Relaxed surfaces of Na8Ta9N18 (C2/m)

Miller indices refer to the conventional cell with roughly a = 16.2 Å, b = 9.4 Å, c = 6.7 Å, beta = 122.5°. A slab's termination, or an adsorbate's site, needn't be the most stable one. Unless it was free, the lattice is the bulk crystal's, which may come from another functional.

A (100) slab with O added as an adsorbate (36 N, 16 Na, 1 O and 18 Ta atoms), relaxed in r2SCAN with the first 35 atoms held:
71
Lattice="6.7152 0 0 0 9.3524 0 0 0 26.7269" pbc="T T F"
N 2.605 0 6.12
Na 0.566 1.525 6.221
Na 0.506 4.676 6.166
Na 0.566 7.827 6.221
N 2.521 3.111 6.293
N 2.521 6.242 6.293
N 5.319 0 6.6
Ta 3.74 1.559 6.59
N 5.27 3.127 6.587
Ta 3.713 4.676 6.61
N 5.27 6.226 6.587
Ta 3.74 7.793 6.59
N 3.937 1.562 8.497
N 3.881 4.676 8.526
N 3.937 7.79 8.497
Ta 5.494 0 8.571
Ta 5.462 3.111 8.588
Ta 5.462 6.241 8.588
Na 1.957 3.025 8.737
Na 1.957 6.328 8.737
N 0.034 4.676 8.822
N 0.007 1.578 8.852
N 0.007 7.774 8.852
N 5.406 0 10.802
Na 3.405 1.499 10.849
N 5.402 3.128 10.796
N 5.402 6.225 10.796
Na 3.405 7.853 10.849
Na 3.442 4.676 10.924
Ta 0.017 1.548 11.042
Ta 6.71 4.676 11.026
Ta 0.017 7.805 11.042
N 1.459 0 11.201
N 1.499 3.099 11.156
N 1.499 6.254 11.156
N 0.156 4.676 13.043
N 0.115 1.567 13.082
N 0.115 7.785 13.082
Ta 1.566 0 13.185
Ta 1.586 3.143 13.173
Ta 1.586 6.209 13.173
Na 4.88 0 13.292
Na 4.923 3.175 13.379
N 2.923 4.676 13.423
Na 4.923 6.177 13.379
N 2.931 1.544 13.454
N 2.931 7.808 13.454
N 1.58 0 15.428
N 1.602 3.09 15.379
N 1.602 6.262 15.379
Na 6.363 1.675 15.499
Na 6.363 7.678 15.499
Ta 2.867 1.572 15.554
Ta 2.867 7.78 15.554
N 4.474 0 15.697
Ta 2.837 4.676 15.671
N 4.362 3.101 15.762
N 4.362 6.252 15.762
Ta 4.616 0 17.597
N 2.978 4.676 17.623
N 3.068 1.536 17.66
Ta 4.476 3.02 17.693
Ta 4.476 6.332 17.693
N 3.068 7.817 17.66
N 5.928 4.676 17.832
Na 1.076 3.087 17.943
Na 1.076 6.265 17.943
Na 1.121 0 18.034
N 5.794 1.585 17.97
N 5.794 7.767 17.97
O 5.161 4.676 19.016

A (100) slab with O added as an adsorbate (36 N, 16 Na, 1 O and 18 Ta atoms), relaxed in r2SCAN with the first 35 atoms held:
71
Lattice="6.7152 0 0 0 9.3524 0 0 0 26.7269" pbc="T T F"
N 2.605 0 6.12
Na 0.566 1.525 6.221
Na 0.506 4.676 6.166
Na 0.566 7.827 6.221
N 2.521 3.111 6.293
N 2.521 6.242 6.293
N 5.319 0 6.6
Ta 3.74 1.559 6.59
N 5.27 3.127 6.587
Ta 3.713 4.676 6.61
N 5.27 6.226 6.587
Ta 3.74 7.793 6.59
N 3.937 1.562 8.497
N 3.881 4.676 8.526
N 3.937 7.79 8.497
Ta 5.494 0 8.571
Ta 5.462 3.111 8.588
Ta 5.462 6.241 8.588
Na 1.957 3.025 8.737
Na 1.957 6.328 8.737
N 0.034 4.676 8.822
N 0.007 1.578 8.852
N 0.007 7.774 8.852
N 5.406 0 10.802
Na 3.405 1.499 10.849
N 5.402 3.128 10.796
N 5.402 6.225 10.796
Na 3.405 7.853 10.849
Na 3.442 4.676 10.924
Ta 0.017 1.548 11.042
Ta 6.71 4.676 11.026
Ta 0.017 7.805 11.042
N 1.459 0 11.201
N 1.499 3.099 11.156
N 1.499 6.254 11.156
N 0.123 1.551 13.092
N 0.172 4.68 13.054
N 0.129 7.79 13.094
Ta 1.504 0.008 13.188
Ta 1.609 3.169 13.17
Ta 1.595 6.197 13.16
Na 4.871 0.002 13.27
Na 4.939 3.182 13.38
N 2.934 4.679 13.418
Na 4.942 6.162 13.395
N 2.945 1.551 13.451
N 2.952 7.795 13.467
N 1.602 0.003 15.431
N 1.614 3.102 15.383
N 1.613 6.258 15.41
Ta 2.868 1.569 15.483
Na 6.378 1.693 15.483
Na 6.381 7.667 15.497
Ta 2.909 7.764 15.485
N 4.479 0.013 15.671
Ta 2.868 4.694 15.706
N 4.382 3.12 15.758
N 4.368 6.25 15.802
Ta 4.644 0.033 17.562
N 3.087 1.529 17.698
Ta 4.432 2.958 17.67
N 3.002 4.642 17.673
N 3.086 7.846 17.723
Ta 4.452 6.461 17.774
N 5.843 1.593 17.897
N 5.842 7.795 17.89
Na 1.165 0.009 17.982
Na 1.109 3.036 17.995
Na 1.112 6.313 17.992
N 5.378 4.585 18.618
O 5.073 5.433 19.567

A (100) slab with O added as an adsorbate (36 N, 16 Na, 1 O and 18 Ta atoms), relaxed in r2SCAN with the first 35 atoms held:
71
Lattice="6.7152 0 0 0 9.3524 0 0 0 26.7269" pbc="T T F"
N 2.605 0 6.12
Na 0.566 1.525 6.221
Na 0.506 4.676 6.166
Na 0.566 7.827 6.221
N 2.521 3.111 6.293
N 2.521 6.242 6.293
N 5.319 0 6.6
Ta 3.74 1.559 6.59
N 5.27 3.127 6.587
Ta 3.713 4.676 6.61
N 5.27 6.226 6.587
Ta 3.74 7.793 6.59
N 3.937 1.562 8.497
N 3.881 4.676 8.526
N 3.937 7.79 8.497
Ta 5.494 0 8.571
Ta 5.462 3.111 8.588
Ta 5.462 6.241 8.588
Na 1.957 3.025 8.737
Na 1.957 6.328 8.737
N 0.034 4.676 8.822
N 0.007 1.578 8.852
N 0.007 7.774 8.852
N 5.406 0 10.802
Na 3.405 1.499 10.849
N 5.402 3.128 10.796
N 5.402 6.225 10.796
Na 3.405 7.853 10.849
Na 3.442 4.676 10.924
Ta 0.017 1.548 11.042
Ta 6.71 4.676 11.026
Ta 0.017 7.805 11.042
N 1.459 0 11.201
N 1.499 3.099 11.156
N 1.499 6.254 11.156
N 0.149 4.666 13.032
N 0.111 1.585 13.078
N 0.114 7.777 13.087
Ta 1.54 3.14 13.177
Ta 1.6 6.246 13.177
Ta 1.608 9.339 13.198
Na 4.883 9.35 13.302
Na 4.911 3.172 13.359
N 2.924 4.676 13.448
Na 4.927 6.171 13.387
N 2.922 7.802 13.411
N 2.935 1.545 13.452
N 1.574 0.017 15.399
N 1.607 3.1 15.39
N 1.601 6.244 15.373
Ta 2.878 1.564 15.549
Na 6.371 1.62 15.494
Na 6.345 7.686 15.483
Ta 2.84 4.69 15.584
N 4.411 0.006 15.739
N 4.416 3.111 15.714
Ta 2.871 7.794 15.68
N 4.359 6.236 15.768
Ta 4.604 3.127 17.605
N 3.035 4.668 17.639
N 2.989 7.805 17.631
Ta 4.496 0.107 17.695
N 3.077 1.562 17.664
Ta 4.477 6.138 17.716
N 5.952 7.786 17.775
Na 1.05 6.137 17.93
Na 1.114 0.053 18.01
N 5.802 1.546 17.954
Na 1.078 3.144 17.978
N 5.733 4.701 18.098
O 5.211 7.8 18.985

A (100) slab (36 N, 16 Na and 18 Ta atoms), relaxed in r2SCAN with the first 35 atoms held:
70
Lattice="6.7152 0 0 0 9.3524 0 0 0 26.7269" pbc="T T F"
N 2.605 0 6.12
Na 0.566 1.525 6.221
Na 0.506 4.676 6.166
Na 0.566 7.827 6.221
N 2.521 3.111 6.293
N 2.521 6.242 6.293
N 5.319 0 6.6
Ta 3.74 1.559 6.59
N 5.27 3.127 6.587
Ta 3.713 4.676 6.61
N 5.27 6.226 6.587
Ta 3.74 7.793 6.59
N 3.937 1.562 8.497
N 3.881 4.676 8.526
N 3.937 7.79 8.497
Ta 5.494 0 8.571
Ta 5.462 3.111 8.588
Ta 5.462 6.241 8.588
Na 1.957 3.025 8.737
Na 1.957 6.328 8.737
N 0.034 4.676 8.822
N 0.007 1.578 8.852
N 0.007 7.774 8.852
N 5.406 0 10.802
Na 3.405 1.499 10.849
N 5.402 3.128 10.796
N 5.402 6.225 10.796
Na 3.405 7.853 10.849
Na 3.442 4.676 10.924
Ta 0.017 1.548 11.042
Ta 6.71 4.676 11.026
Ta 0.017 7.805 11.042
N 1.459 0 11.201
N 1.499 3.099 11.156
N 1.499 6.254 11.156
N 0.16 1.563 13.125
Ta 1.586 3.152 13.15
N 0.196 4.676 13.081
Ta 1.585 6.199 13.15
N 0.16 7.79 13.125
Ta 1.514 0 13.17
Na 4.898 0 13.265
Na 4.95 3.185 13.376
Na 4.949 6.167 13.375
N 2.978 1.554 13.457
N 2.953 4.676 13.495
N 2.978 7.798 13.458
Ta 2.931 1.57 15.449
N 1.634 3.084 15.434
N 1.634 6.269 15.433
Ta 2.93 7.783 15.449
N 1.646 0 15.459
Na 6.415 1.679 15.503
Na 6.414 7.672 15.502
Ta 2.844 4.676 15.648
N 4.523 0 15.706
N 4.403 3.089 15.768
N 4.402 6.262 15.767
Ta 4.678 -0.001 17.598
Ta 4.447 2.908 17.69
N 2.993 4.676 17.696
Ta 4.446 6.443 17.689
N 3.122 1.501 17.752
N 3.122 7.851 17.751
Na 1.211 -0.001 17.999
N 5.87 1.607 17.962
Na 1.201 2.955 17.976
Na 1.2 6.397 17.976
N 5.869 7.742 17.962
N 4.135 4.675 18.725
